Relaxed structures from a DFT study of Co on Pt's site in free-standing monolayer 1T-PtSe2

They can include metastable forms and reference structures, such as a clean host or a free molecule. Learned potentials proposed many of the starting structures, and made any amorphous part.

A slab (CoPt24Se50, charge +2, net moment 3 μB), relaxed in r2SCAN+rVV10:
75
Lattice="18.4222 0 0 -9.2111 15.9541 0 0 0 19" pbc="T T F"
Se 16.377 1.181 7.884
Se 9.191 1.05 8.143
Se 12.882 1.058 8.084
Se 0.025 4.243 8.073
Se 3.671 4.235 8.134
Se 7.349 4.243 8.136
Se 11.039 4.263 8.113
Se 14.735 4.269 8.085
Se 1.841 7.449 8.119
Se 5.521 7.448 8.125
Se -1.843 7.452 8.124
Se 9.211 7.469 8.137
Se 12.898 7.469 8.144
Se -0.008 10.641 8.144
Se 3.68 10.635 8.118
Se 7.379 10.657 8.134
Se 1.836 13.824 8.124
Se 5.549 13.811 8.073
Se 1.759 0.974 8.218
Se 5.459 1.035 8.194
Se -3.691 10.663 8.177
Se 11.044 10.709 8.194
Se -5.548 13.839 8.23
Se -1.87 13.819 8.176
Se 9.247 13.945 8.219
Pt 11.067 -0.001 9.444
Pt 14.781 0.018 9.351
Pt 16.586 3.145 9.351
Pt 1.829 3.161 9.449
Pt 12.899 3.189 9.41
Pt -3.677 6.37 9.445
Pt 0.005 6.365 9.428
Pt 3.681 6.376 9.447
Pt 5.53 9.578 9.447
Pt 3.702 12.767 9.427
Pt 7.388 12.79 9.449
Pt 7.351 0 9.489
Pt 5.511 3.186 9.478
Pt 9.207 3.19 9.455
Pt 7.366 6.383 9.452
Pt 11.052 6.386 9.455
Pt -5.535 9.588 9.49
Pt -1.841 9.568 9.473
Pt 1.846 9.57 9.455
Pt 9.208 9.589 9.479
Pt -3.688 12.765 9.537
Pt 0.005 12.764 9.472
Pt -7.378 12.802 9.584
Pt -5.566 15.942 9.584
Co -8.863 15.753 9.765
Se -0.006 1.991 10.678
Se 14.758 2.116 10.716
Se -1.819 5.25 10.739
Se 3.755 14.904 10.739
Se 7.485 14.964 10.677
Se 7.371 2.137 10.801
Se 11.073 2.133 10.761
Se 3.664 2.155 10.841
Se 1.837 5.296 10.761
Se 5.528 5.319 10.779
Se 9.213 5.317 10.777
Se 12.9 5.297 10.761
Se -3.685 8.486 10.788
Se 0.008 8.481 10.776
Se 3.695 8.502 10.77
Se 7.369 8.507 10.779
Se 11.046 8.502 10.802
Se -1.82 11.687 10.821
Se 1.87 11.706 10.776
Se 5.543 11.715 10.761
Se 9.177 11.703 10.842
Se 0.019 14.903 10.787
Se -5.527 11.682 10.861
Se -3.67 14.9 10.861
Se -7.201 14.794 11.116

A slab (CoPt24Se50, charge +2, net moment 3 μB), relaxed in r2SCAN+rVV10:
75
Lattice="18.4222 0 0 -9.2111 15.9541 0 0 0 19" pbc="T T F"
Se 1.773 1.026 8.205
Se 16.649 1.024 8.204
Se 5.51 1.062 8.174
Se 9.211 1.06 8.177
Se 12.912 1.061 8.173
Se 0.001 4.244 8.163
Se 3.676 4.245 8.173
Se 14.748 4.243 8.172
Se 7.366 4.251 8.179
Se 11.058 4.251 8.179
Se -1.841 7.441 8.165
Se 1.843 7.441 8.165
Se 5.526 7.447 8.176
Se 9.213 7.449 8.178
Se 12.899 7.447 8.177
Se -3.689 10.641 8.166
Se 0 10.637 8.163
Se 3.689 10.639 8.166
Se 7.375 10.649 8.173
Se 11.048 10.651 8.174
Se -5.54 13.834 8.166
Se -1.849 13.83 8.166
Se 1.847 13.829 8.165
Se 5.538 13.832 8.164
Se 9.21 13.905 8.205
Co 0 0 9.499
Pt 3.657 0.002 9.502
Pt 7.358 0 9.501
Pt 11.063 0 9.5
Pt 14.765 -0.001 9.499
Pt -1.827 3.169 9.498
Pt 1.83 3.17 9.499
Pt 5.521 3.188 9.507
Pt 9.212 3.188 9.508
Pt 12.904 3.187 9.506
Pt -3.679 6.374 9.5
Pt 0.001 6.374 9.493
Pt 3.681 6.376 9.5
Pt 7.369 6.382 9.507
Pt 11.057 6.382 9.508
Pt -5.531 9.581 9.501
Pt -1.844 9.572 9.491
Pt 1.843 9.573 9.491
Pt 5.531 9.58 9.501
Pt 9.212 9.579 9.507
Pt -3.694 12.769 9.495
Pt -0.001 12.766 9.491
Pt 3.692 12.768 9.494
Pt 7.382 12.784 9.501
Pt 11.039 12.785 9.502
Se 0.002 2.048 10.794
Se 3.675 2.124 10.837
Se 7.365 2.126 10.835
Se 11.059 2.125 10.835
Se 14.75 2.121 10.835
Se -1.835 5.303 10.826
Se 1.838 5.305 10.827
Se 5.524 5.317 10.835
Se 9.212 5.318 10.836
Se 12.901 5.315 10.834
Se -3.685 8.508 10.824
Se 0 8.505 10.82
Se 3.685 8.509 10.824
Se 7.369 8.513 10.835
Se 11.054 8.513 10.835
Se -5.538 11.712 10.829
Se -1.847 11.703 10.82
Se 1.845 11.704 10.82
Se 5.536 11.711 10.828
Se 9.21 11.709 10.837
Se -7.439 14.93 10.796
Se -3.701 14.895 10.828
Se 0 14.893 10.824
Se 3.701 14.894 10.827
Se 7.439 14.929 10.795

A slab (CoPt24Se50, net moment 1 μB), relaxed in r2SCAN+rVV10:
75
Lattice="18.4222 0 0 -9.2111 15.9541 0 0 0 19" pbc="T T F"
Se 1.779 1.027 8.212
Se 16.643 1.028 8.211
Se 5.514 1.06 8.177
Se 9.212 1.06 8.178
Se 12.909 1.06 8.177
Se 0 4.247 8.173
Se 3.675 4.245 8.176
Se 14.747 4.246 8.177
Se 7.366 4.253 8.178
Se 11.057 4.253 8.178
Se -1.841 7.443 8.175
Se 1.841 7.443 8.175
Se 5.524 7.447 8.179
Se 9.211 7.45 8.179
Se 12.898 7.447 8.179
Se -3.686 10.639 8.175
Se 0 10.636 8.176
Se 3.686 10.639 8.176
Se 7.373 10.648 8.178
Se 11.05 10.648 8.179
Se -5.533 13.83 8.173
Se -1.845 13.827 8.175
Se 1.845 13.827 8.175
Se 5.533 13.831 8.173
Se 9.212 13.9 8.214
Co 0 0 9.495
Pt 3.662 0 9.499
Pt 7.362 0 9.498
Pt 11.061 0 9.499
Pt 14.761 0 9.499
Pt -1.831 3.172 9.499
Pt 1.831 3.172 9.498
Pt 5.522 3.188 9.5
Pt 9.211 3.189 9.5
Pt 12.901 3.188 9.5
Pt -3.681 6.375 9.499
Pt 0 6.376 9.498
Pt 3.681 6.375 9.499
Pt 7.368 6.382 9.501
Pt 11.055 6.382 9.501
Pt -5.53 9.579 9.5
Pt -1.843 9.572 9.498
Pt 1.843 9.572 9.499
Pt 5.53 9.579 9.5
Pt 9.212 9.578 9.502
Pt -7.38 12.783 9.5
Pt -3.689 12.766 9.498
Pt 0 12.765 9.498
Pt 3.69 12.766 9.499
Pt 7.38 12.783 9.5
Se 0 2.053 10.785
Se 3.677 2.123 10.825
Se 7.366 2.127 10.822
Se 11.057 2.127 10.823
Se 14.745 2.123 10.825
Se -1.838 5.306 10.822
Se 1.838 5.306 10.821
Se 5.525 5.315 10.823
Se 9.211 5.318 10.822
Se 12.898 5.315 10.823
Se -3.687 8.507 10.82
Se 0 8.505 10.821
Se 3.687 8.507 10.82
Se 7.37 8.511 10.824
Se 11.053 8.511 10.824
Se -5.535 11.709 10.822
Se -1.845 11.702 10.821
Se 1.846 11.702 10.821
Se 5.536 11.71 10.822
Se 9.212 11.708 10.827
Se -7.434 14.928 10.785
Se -3.696 14.894 10.821
Se 0 14.894 10.819
Se 3.698 14.894 10.821
Se 7.434 14.928 10.786

A slab (CoPt24Se50, net moment 3 μB), relaxed in r2SCAN+rVV10:
75
Lattice="18.4222 0 0 -9.2111 15.9541 0 0 0 19" pbc="T T F"
Se 16.447 1.139 7.996
Se 12.883 1.056 8.145
Se 0.016 4.247 8.144
Se 14.737 4.266 8.146
Se 5.54 13.814 8.143
Se 1.803 1.026 8.208
Se 5.488 1.056 8.202
Se 9.203 1.058 8.179
Se 3.687 4.249 8.181
Se 7.361 4.248 8.187
Se 11.047 4.256 8.168
Se -1.845 7.447 8.17
Se 1.846 7.443 8.17
Se 5.527 7.443 8.183
Se 9.212 7.452 8.187
Se 12.895 7.452 8.179
Se -0.005 10.637 8.174
Se 3.686 10.63 8.17
Se 7.374 10.633 8.18
Se -3.695 10.65 8.192
Se 11.039 10.67 8.203
Se -5.547 13.837 8.219
Se -1.862 13.826 8.192
Se 1.838 13.825 8.169
Se 9.222 13.878 8.21
Pt 14.765 0.004 9.433
Co 18.384 0.024 9.379
Pt 16.588 3.162 9.434
Pt 7.356 0.001 9.511
Pt 1.837 3.174 9.492
Pt 5.518 3.188 9.517
Pt 9.212 3.187 9.501
Pt 12.903 3.185 9.469
Pt -3.679 6.374 9.494
Pt 0.002 6.371 9.482
Pt 3.681 6.377 9.502
Pt 7.368 6.38 9.507
Pt 11.056 6.38 9.502
Pt -1.846 9.572 9.5
Pt 1.841 9.571 9.495
Pt 5.527 9.575 9.502
Pt 9.208 9.578 9.517
Pt 12.887 9.58 9.511
Pt -3.696 12.768 9.533
Pt -0.003 12.764 9.499
Pt 3.693 12.764 9.481
Pt 7.379 12.774 9.492
Pt 1.849 15.95 9.493
Pt -7.381 12.795 9.562
Pt -5.562 15.946 9.562
Se -0.007 2.033 10.736
Se 7.446 14.942 10.734
Se 7.371 2.126 10.834
Se 11.069 2.125 10.811
Se 14.759 2.113 10.771
Se -1.829 5.284 10.8
Se 1.832 5.307 10.815
Se 5.524 5.319 10.831
Se 9.215 5.314 10.826
Se 12.903 5.303 10.811
Se -3.686 8.504 10.826
Se -0.003 8.498 10.813
Se 3.68 8.51 10.823
Se 7.365 8.508 10.831
Se 11.053 8.505 10.834
Se -1.839 11.696 10.834
Se 1.849 11.705 10.812
Se 5.529 11.711 10.814
Se 0.001 14.891 10.825
Se 3.719 14.893 10.799
Se 3.668 2.139 10.85
Se -5.528 11.691 10.861
Se 9.191 11.705 10.85
Se -3.68 14.893 10.86
Se -7.21 14.797 11.004

A slab (CoPt24Se50, charge +1), relaxed in r2SCAN+rVV10:
75
Lattice="18.4222 0 0 -9.2111 15.9541 0 0 0 19" pbc="T T F"
Se 16.693 1 8.139
Se 0.03 4.245 8.137
Se 5.554 13.807 8.139
Se 12.924 1.048 8.168
Se 1.755 1.058 8.173
Se 5.479 1.069 8.208
Se 9.199 1.05 8.195
Se 7.378 4.245 8.19
Se 11.07 4.243 8.192
Se 14.765 4.237 8.167
Se 3.698 4.272 8.178
Se -1.841 7.446 8.165
Se 5.53 7.445 8.194
Se 9.223 7.441 8.19
Se 1.848 7.453 8.176
Se 12.9 7.46 8.194
Se -0.01 10.643 8.167
Se 3.683 10.631 8.176
Se 7.365 10.618 8.18
Se -3.714 10.666 8.19
Se 11.026 10.672 8.21
Se -1.885 13.837 8.19
Se 1.844 13.826 8.167
Se -5.607 13.871 8.215
Se 9.18 13.907 8.177
Pt -1.78 3.127 9.445
Co -9.116 15.902 9.42
Pt 5.615 15.934 9.447
Pt 7.337 0.002 9.523
Pt 1.855 3.184 9.488
Pt 5.526 3.2 9.519
Pt 9.223 3.18 9.516
Pt 12.931 3.171 9.5
Pt -3.67 6.364 9.494
Pt 0.006 6.368 9.481
Pt 3.685 6.39 9.514
Pt 7.379 6.375 9.51
Pt 11.069 6.375 9.515
Pt -1.855 9.578 9.488
Pt 1.833 9.58 9.502
Pt 5.522 9.57 9.515
Pt 9.203 9.565 9.521
Pt 12.878 9.595 9.523
Pt -3.731 12.789 9.526
Pt -0.011 12.773 9.488
Pt 3.702 12.767 9.483
Pt 7.385 12.756 9.492
Pt 1.864 15.95 9.495
Pt 3.604 0.037 9.552
Pt 10.982 12.809 9.556
Se 0.049 2.001 10.748
Se 7.503 14.913 10.75
Se 7.37 2.129 10.845
Se 11.083 2.116 10.828
Se 14.809 2.088 10.787
Se -1.82 5.268 10.793
Se 1.84 5.314 10.821
Se 5.533 5.325 10.838
Se 9.226 5.308 10.836
Se 12.921 5.297 10.827
Se -3.687 8.501 10.818
Se -0.013 8.501 10.81
Se 3.673 8.517 10.838
Se 7.366 8.498 10.839
Se 11.053 8.503 10.846
Se -1.858 11.709 10.813
Se 1.843 11.717 10.811
Se 5.531 11.705 10.822
Se 0.003 14.897 10.818
Se 3.74 14.898 10.795
Se 3.678 2.158 10.86
Se -5.564 11.721 10.855
Se 9.182 11.685 10.863
Se -7.469 14.944 10.861
Se -3.727 14.912 10.852

A slab (CoPt24Se50, charge +1, net moment 4 μB), relaxed in r2SCAN+rVV10:
75
Lattice="18.4222 0 0 -9.2111 15.9541 0 0 0 19" pbc="T T F"
Se 16.399 1.168 7.92
Se 9.199 1.052 8.238
Se 12.876 1.056 8.175
Se 0.026 4.246 8.189
Se 7.347 4.248 8.246
Se 11.034 4.266 8.206
Se 14.734 4.275 8.175
Se -1.835 7.449 8.228
Se 1.843 7.443 8.243
Se 9.205 7.467 8.245
Se 12.9 7.462 8.238
Se 0.001 10.636 8.248
Se 3.687 10.637 8.243
Se 1.843 13.82 8.228
Se 5.547 13.809 8.189
Se 1.755 0.988 8.315
Se 5.477 1.049 8.271
Se 3.669 4.234 8.256
Se 5.518 7.45 8.251
Se -3.682 10.649 8.26
Se 7.379 10.66 8.256
Se 11.041 10.686 8.27
Se -5.527 13.827 8.285
Se -1.852 13.819 8.26
Se 9.232 13.94 8.314
Co 18.111 0.18 9.238
Pt 11.068 0 9.542
Pt 14.764 0.017 9.455
Pt 9.207 3.19 9.55
Pt 12.893 3.193 9.496
Pt 16.579 3.16 9.454
Pt -3.678 6.37 9.542
Pt 0.002 6.364 9.546
Pt 11.052 6.386 9.549
Pt 3.701 12.77 9.547
Pt 7.361 0 9.574
Pt 1.821 3.156 9.564
Pt 5.513 3.185 9.584
Pt 3.68 6.372 9.569
Pt 7.365 6.384 9.565
Pt -5.531 9.58 9.574
Pt -1.839 9.567 9.569
Pt 1.847 9.57 9.567
Pt 5.533 9.582 9.569
Pt 9.209 9.588 9.584
Pt -7.364 12.8 9.638
Pt -3.682 12.762 9.604
Pt 0.007 12.763 9.569
Pt 7.389 12.799 9.563
Pt -5.555 15.931 9.639
Se -0.042 2.006 10.787
Se 14.745 2.123 10.8
Se -1.835 5.253 10.838
Se 3.745 14.917 10.838
Se 7.454 14.988 10.787
Se 3.664 2.132 10.926
Se 7.373 2.13 10.893
Se 11.072 2.137 10.851
Se 1.83 5.29 10.88
Se 5.526 5.317 10.895
Se 9.215 5.316 10.874
Se 12.897 5.297 10.851
Se -3.685 8.491 10.883
Se 0.002 8.487 10.883
Se 3.691 8.505 10.889
Se 7.37 8.51 10.894
Se 11.053 8.504 10.892
Se -5.523 11.687 10.925
Se -1.827 11.691 10.908
Se 1.862 11.71 10.883
Se 5.545 11.724 10.88
Se 9.196 11.715 10.925
Se -3.671 14.894 10.926
Se 0.016 14.901 10.883
Se -7.189 14.786 11.08

A slab (CoPt24Se50, charge +1, net moment 2 μB), relaxed in r2SCAN+rVV10:
75
Lattice="18.4222 0 0 -9.2111 15.9541 0 0 0 19" pbc="T T F"
Se 1.775 1.031 8.207
Se 16.644 1.03 8.203
Se 5.509 1.064 8.177
Se 9.208 1.062 8.178
Se 12.909 1.063 8.174
Se 3.674 4.249 8.174
Se 14.746 4.249 8.173
Se 0 4.251 8.165
Se 7.363 4.255 8.179
Se 11.056 4.255 8.178
Se -1.843 7.447 8.171
Se 1.84 7.447 8.171
Se 5.523 7.45 8.179
Se 9.209 7.451 8.18
Se 12.896 7.451 8.179
Se -3.691 10.643 8.175
Se -0.002 10.64 8.172
Se 3.686 10.641 8.173
Se 7.371 10.65 8.177
Se 11.046 10.652 8.179
Se -5.54 13.835 8.174
Se -1.85 13.83 8.174
Se 1.845 13.83 8.172
Se 5.534 13.833 8.169
Se 9.209 13.904 8.21
Co 0 -0.001 9.491
Pt 3.659 0.001 9.503
Pt 7.359 0.001 9.501
Pt 11.063 0 9.499
Pt 14.764 -0.001 9.496
Pt -1.828 3.171 9.494
Pt 1.83 3.172 9.497
Pt 5.52 3.189 9.503
Pt 9.212 3.189 9.503
Pt 12.904 3.187 9.502
Pt -3.679 6.375 9.499
Pt 0.001 6.376 9.494
Pt 3.68 6.376 9.5
Pt 7.368 6.382 9.504
Pt 11.055 6.382 9.504
Pt -5.531 9.58 9.504
Pt -1.844 9.573 9.497
Pt 1.844 9.573 9.497
Pt 5.53 9.579 9.503
Pt 9.21 9.577 9.506
Pt -3.693 12.768 9.501
Pt 0 12.765 9.497
Pt 3.692 12.766 9.498
Pt 7.382 12.782 9.501
Pt 11.039 12.782 9.505
Se 0.003 2.044 10.784
Se 3.677 2.122 10.831
Se 7.367 2.125 10.828
Se 11.061 2.124 10.827
Se 14.753 2.119 10.827
Se -1.834 5.3 10.822
Se 1.839 5.302 10.823
Se 5.525 5.314 10.829
Se 9.214 5.314 10.828
Se 12.902 5.312 10.828
Se -3.684 8.504 10.823
Se 0.002 8.501 10.821
Se 3.688 8.505 10.824
Se 7.371 8.507 10.831
Se 11.054 8.508 10.831
Se -5.535 11.706 10.829
Se -1.844 11.7 10.823
Se 1.849 11.7 10.822
Se 5.539 11.707 10.826
Se 9.211 11.703 10.835
Se -7.435 14.925 10.794
Se -3.698 14.892 10.828
Se 0.003 14.892 10.822
Se 3.703 14.892 10.823
Se 7.441 14.924 10.788

A slab (CoPt24Se50, charge +1), relaxed in HSE06:
75
Lattice="18.4601 0 0 -9.23 15.9869 0 0 0 19" pbc="T T F"
Se 16.716 1.007 8.14
Se 12.961 1.043 8.173
Se 1.748 1.061 8.235
Se 5.487 1.067 8.236
Se 9.222 1.053 8.213
Se 7.394 4.249 8.212
Se 14.807 4.241 8.172
Se 0.038 4.268 8.156
Se 3.706 4.275 8.199
Se 11.098 4.251 8.211
Se -1.842 7.465 8.182
Se 1.855 7.471 8.19
Se 5.552 7.453 8.198
Se 9.247 7.46 8.212
Se 12.929 7.474 8.212
Se 3.688 10.646 8.191
Se 7.381 10.641 8.201
Se -3.722 10.688 8.213
Se -0.014 10.666 8.191
Se 11.049 10.702 8.237
Se 1.844 13.849 8.184
Se 5.554 13.82 8.157
Se -1.886 13.867 8.213
Se 9.185 13.943 8.236
Se -5.62 13.903 8.251
Pt -1.771 3.14 9.437
Pt 5.625 15.951 9.439
Pt 7.359 0.004 9.523
Pt 1.855 3.206 9.499
Pt 5.536 3.204 9.523
Pt 9.248 3.185 9.514
Pt 12.971 3.169 9.481
Pt -3.671 6.372 9.483
Pt 0.012 6.392 9.478
Pt 3.701 6.404 9.5
Pt 7.399 6.386 9.505
Pt 11.096 6.386 9.514
Pt -1.859 9.598 9.491
Pt 1.837 9.597 9.497
Pt 5.535 9.58 9.501
Pt 9.224 9.591 9.523
Pt 12.906 9.612 9.523
Pt -3.735 12.815 9.526
Pt -0.011 12.799 9.491
Pt 3.701 12.78 9.48
Pt 7.382 12.777 9.5
Co -9.227 15.985 9.497
Pt 1.877 15.98 9.484
Pt 3.611 0.033 9.565
Pt 11.007 12.843 9.565
Se 0.053 2.038 10.762
Se 7.391 2.135 10.822
Se 11.122 2.117 10.794
Se 14.858 2.08 10.754
Se 3.682 2.164 10.844
Se -1.812 5.281 10.767
Se 1.855 5.342 10.8
Se 5.548 5.339 10.812
Se 9.249 5.318 10.813
Se 12.958 5.297 10.793
Se -3.692 8.51 10.793
Se -0.01 8.523 10.791
Se 3.685 8.53 10.804
Se 7.381 8.513 10.812
Se 11.077 8.519 10.822
Se -5.573 11.744 10.835
Se -1.862 11.733 10.795
Se 1.844 11.734 10.792
Se 5.532 11.71 10.802
Se 9.197 11.716 10.845
Se -3.727 14.942 10.834
Se 0.014 14.93 10.794
Se 3.75 14.916 10.769
Se 7.492 14.922 10.763
Se -7.482 14.978 10.86

A slab (CoPt24Se50, charge +1, net moment 4 μB), relaxed in HSE06:
75
Lattice="18.4601 0 0 -9.23 15.9869 0 0 0 19" pbc="T T F"
Se 16.404 1.188 7.952
Se 12.905 1.059 8.189
Se 0.028 4.267 8.215
Se 11.058 4.274 8.22
Se 14.765 4.282 8.189
Se 5.549 13.829 8.216
Se 1.788 1.027 8.314
Se 5.49 1.055 8.289
Se 9.217 1.054 8.252
Se 3.679 4.252 8.278
Se 7.363 4.259 8.262
Se -1.839 7.469 8.251
Se 1.847 7.464 8.269
Se 5.529 7.466 8.273
Se 9.223 7.481 8.262
Se 12.925 7.478 8.252
Se -3.691 10.672 8.28
Se -0.001 10.659 8.275
Se 3.689 10.656 8.27
Se 7.387 10.675 8.279
Se 11.061 10.705 8.289
Se -1.858 13.847 8.279
Se 1.843 13.845 8.251
Se -5.541 13.857 8.306
Se 9.233 13.923 8.315
Co 18.225 0.136 9.332
Pt 11.088 0 9.536
Pt 14.788 0.015 9.454
Pt 9.227 3.198 9.543
Pt 12.921 3.198 9.49
Pt 16.611 3.173 9.454
Pt -3.686 6.385 9.536
Pt 11.074 6.398 9.543
Pt 7.376 0.002 9.569
Pt 1.831 3.183 9.57
Pt 5.526 3.195 9.581
Pt 0.002 6.386 9.55
Pt 3.687 6.391 9.573
Pt 7.38 6.397 9.563
Pt -5.543 9.598 9.569
Pt -1.846 9.589 9.572
Pt 1.847 9.592 9.575
Pt 5.539 9.598 9.574
Pt 9.226 9.603 9.581
Pt -7.378 12.817 9.637
Pt -3.689 12.788 9.601
Pt 0.003 12.791 9.572
Pt 3.701 12.793 9.55
Pt 7.389 12.809 9.57
Pt -5.559 15.968 9.637
Se -0.034 2.053 10.802
Se 11.096 2.142 10.822
Se 14.776 2.127 10.777
Se -1.841 5.268 10.817
Se 9.236 5.326 10.847
Se 12.923 5.307 10.822
Se 3.748 14.948 10.817
Se 7.437 14.989 10.801
Se 3.677 2.141 10.905
Se 7.391 2.136 10.865
Se 1.834 5.314 10.865
Se 5.539 5.33 10.873
Se -3.698 8.507 10.857
Se -0.003 8.509 10.868
Se 3.695 8.524 10.874
Se 7.384 8.525 10.873
Se 11.075 8.518 10.865
Se -5.536 11.711 10.901
Se -1.836 11.718 10.887
Se 1.859 11.735 10.868
Se 5.544 11.741 10.866
Se 9.214 11.731 10.905
Se -3.68 14.926 10.901
Se 0.014 14.936 10.857
Se -7.213 14.823 11.048

A slab (CoPt24Se50, charge +1, net moment 2 μB), relaxed in HSE06:
75
Lattice="18.4601 0 0 -9.23 15.9869 0 0 0 19" pbc="T T F"
Se 1.798 1.046 8.221
Se 16.647 1.048 8.213
Se 5.519 1.07 8.2
Se 9.221 1.07 8.2
Se 12.923 1.07 8.194
Se -0.006 4.261 8.189
Se 3.678 4.259 8.198
Se 7.373 4.267 8.203
Se 11.069 4.267 8.201
Se 14.765 4.261 8.194
Se -1.854 7.462 8.19
Se 1.839 7.462 8.19
Se 5.529 7.466 8.199
Se 9.221 7.469 8.202
Se 12.914 7.466 8.199
Se -3.703 10.664 8.193
Se -0.007 10.662 8.189
Se 3.688 10.663 8.19
Se 7.381 10.672 8.197
Se 11.064 10.672 8.199
Se -5.551 13.863 8.195
Se -1.857 13.862 8.194
Se 1.841 13.861 8.191
Se 5.536 13.862 8.189
Se 9.224 13.907 8.22
Pt 3.672 0.002 9.504
Pt 7.374 0.003 9.502
Pt 11.078 0.002 9.499
Pt 14.78 0.003 9.495
Co 18.456 0.003 9.5
Pt 1.833 3.185 9.5
Pt 5.529 3.198 9.507
Pt 9.225 3.199 9.507
Pt 12.921 3.198 9.502
Pt 16.618 3.186 9.496
Pt -0.004 6.393 9.494
Pt 3.685 6.392 9.5
Pt 7.378 6.398 9.507
Pt 11.072 6.398 9.507
Pt 14.767 6.392 9.498
Pt -1.85 9.594 9.494
Pt 1.844 9.594 9.493
Pt 5.537 9.6 9.5
Pt 9.225 9.599 9.506
Pt 12.915 9.599 9.502
Pt -3.699 12.794 9.498
Pt -0.003 12.793 9.494
Pt 3.692 12.794 9.494
Pt 7.389 12.807 9.5
Pt 11.064 12.806 9.504
Se -0.003 2.085 10.779
Se 3.685 2.129 10.811
Se 7.381 2.13 10.81
Se 11.078 2.13 10.807
Se 14.773 2.128 10.804
Se -1.842 5.319 10.801
Se 1.841 5.32 10.803
Se 5.534 5.328 10.81
Se 9.229 5.33 10.811
Se 12.925 5.328 10.807
Se -3.692 8.526 10.801
Se 0.001 8.523 10.798
Se 3.692 8.526 10.801
Se 7.382 8.53 10.81
Se 11.075 8.53 10.81
Se -5.544 11.731 10.806
Se -1.847 11.724 10.799
Se 1.849 11.725 10.798
Se 5.544 11.733 10.803
Se 9.228 11.731 10.811
Se -7.426 14.945 10.786
Se -3.702 14.922 10.806
Se 0.001 14.921 10.801
Se 3.703 14.922 10.8
Se 7.423 14.946 10.779

A slab (CoPt24Se50, net moment 1 μB), relaxed in HSE06:
75
Lattice="18.4601 0 0 -9.23 15.9869 0 0 0 19" pbc="T T F"
Se 1.807 1.045 8.222
Se 16.653 1.044 8.223
Se 5.529 1.064 8.198
Se 9.231 1.064 8.2
Se 12.932 1.064 8.2
Se 0 4.26 8.196
Se 3.686 4.257 8.198
Se 7.383 4.262 8.199
Se 11.079 4.262 8.2
Se 14.775 4.256 8.2
Se -1.845 7.459 8.198
Se 1.845 7.459 8.197
Se 5.537 7.462 8.2
Se 9.23 7.463 8.2
Se 12.924 7.461 8.2
Se -3.693 10.66 8.197
Se 0 10.658 8.197
Se 3.693 10.66 8.198
Se 7.387 10.666 8.2
Se 11.073 10.667 8.199
Se -5.542 13.857 8.195
Se -1.848 13.856 8.196
Se 1.848 13.856 8.198
Se 5.542 13.857 8.197
Se 9.229 13.9 8.224
Co 0 0.001 9.5
Pt 3.676 0.001 9.499
Pt 7.379 0 9.499
Pt 11.082 0 9.5
Pt 14.784 0 9.501
Pt -1.838 3.184 9.5
Pt 1.839 3.185 9.499
Pt 5.535 3.196 9.5
Pt 9.23 3.196 9.501
Pt 12.926 3.195 9.502
Pt -3.689 6.39 9.5
Pt 0 6.392 9.499
Pt 3.689 6.39 9.499
Pt 7.384 6.395 9.501
Pt 11.077 6.395 9.501
Pt -5.541 9.597 9.5
Pt -1.847 9.592 9.498
Pt 1.847 9.592 9.499
Pt 5.54 9.596 9.5
Pt 9.23 9.595 9.501
Pt -7.392 12.803 9.5
Pt -3.695 12.792 9.498
Pt 0 12.791 9.498
Pt 3.695 12.791 9.5
Pt 7.391 12.802 9.501
Se 0.001 2.088 10.778
Se 3.689 2.13 10.803
Se 7.382 2.131 10.801
Se 11.078 2.131 10.802
Se 14.773 2.129 10.805
Se -1.843 5.32 10.801
Se 1.844 5.321 10.8
Se 5.537 5.327 10.801
Se 9.23 5.328 10.802
Se 12.924 5.327 10.803
Se -3.694 8.526 10.799
Se 0 8.525 10.8
Se 3.693 8.525 10.799
Se 7.385 8.528 10.802
Se 11.076 8.528 10.802
Se -5.544 11.731 10.8
Se -1.848 11.726 10.8
Se 1.847 11.725 10.8
Se 5.544 11.73 10.802
Se 9.23 11.728 10.805
Se -7.423 14.944 10.777
Se -3.701 14.923 10.8
Se 0 14.923 10.799
Se 3.701 14.923 10.801
Se 7.423 14.942 10.778

A slab (CoPt24Se50, net moment 3 μB), relaxed in HSE06:
75
Lattice="18.4601 0 0 -9.23 15.9869 0 0 0 19" pbc="T T F"
Se 16.457 1.158 7.99
Se 1.823 1.019 8.219
Se 5.502 1.057 8.218
Se 9.222 1.062 8.195
Se 12.91 1.061 8.163
Se 0.012 4.254 8.168
Se 3.688 4.251 8.201
Se 7.372 4.259 8.204
Se 11.064 4.27 8.181
Se 14.766 4.276 8.163
Se -1.846 7.462 8.189
Se 1.85 7.458 8.19
Se 5.537 7.461 8.201
Se 9.227 7.473 8.203
Se 12.921 7.47 8.195
Se -3.695 10.67 8.211
Se 0 10.658 8.195
Se 3.697 10.656 8.19
Se 7.393 10.667 8.201
Se 11.066 10.693 8.218
Se 5.553 13.85 8.168
Se -5.54 13.857 8.236
Se -1.858 13.852 8.211
Se 1.845 13.855 8.189
Se 9.261 13.897 8.218
Pt 14.784 0.013 9.436
Co 18.358 0.057 9.369
Pt 16.611 3.178 9.436
Pt 7.376 0.001 9.505
Pt 11.083 -0.001 9.488
Pt 1.834 3.172 9.49
Pt 5.528 3.193 9.512
Pt 9.228 3.197 9.494
Pt 12.924 3.197 9.462
Pt -3.688 6.389 9.489
Pt 0.002 6.383 9.481
Pt 3.688 6.388 9.498
Pt 7.382 6.396 9.502
Pt 11.076 6.397 9.494
Pt -5.543 9.598 9.506
Pt -1.844 9.59 9.499
Pt 1.849 9.591 9.492
Pt 5.543 9.599 9.498
Pt 9.229 9.603 9.512
Pt -3.691 12.789 9.531
Pt 0.003 12.79 9.499
Pt 3.704 12.794 9.481
Pt 7.401 12.812 9.49
Pt -7.376 12.813 9.561
Pt -5.556 15.968 9.56
Se -0.021 2.063 10.744
Se 14.777 2.127 10.746
Se 7.433 14.973 10.745
Se 3.676 2.136 10.823
Se 7.386 2.132 10.805
Se 11.088 2.134 10.782
Se -1.837 5.302 10.779
Se 1.836 5.312 10.788
Se 5.535 5.329 10.804
Se 9.233 5.327 10.797
Se 12.926 5.317 10.782
Se -3.692 8.522 10.8
Se 0.003 8.515 10.79
Se 3.693 8.526 10.796
Se 7.383 8.529 10.804
Se 11.077 8.524 10.806
Se -5.527 11.712 10.839
Se -1.833 11.716 10.813
Se 1.857 11.728 10.79
Se 5.549 11.741 10.788
Se 9.218 11.735 10.823
Se -3.677 14.918 10.839
Se 0.004 14.924 10.8
Se 3.721 14.928 10.779
Se -7.152 14.787 11.01
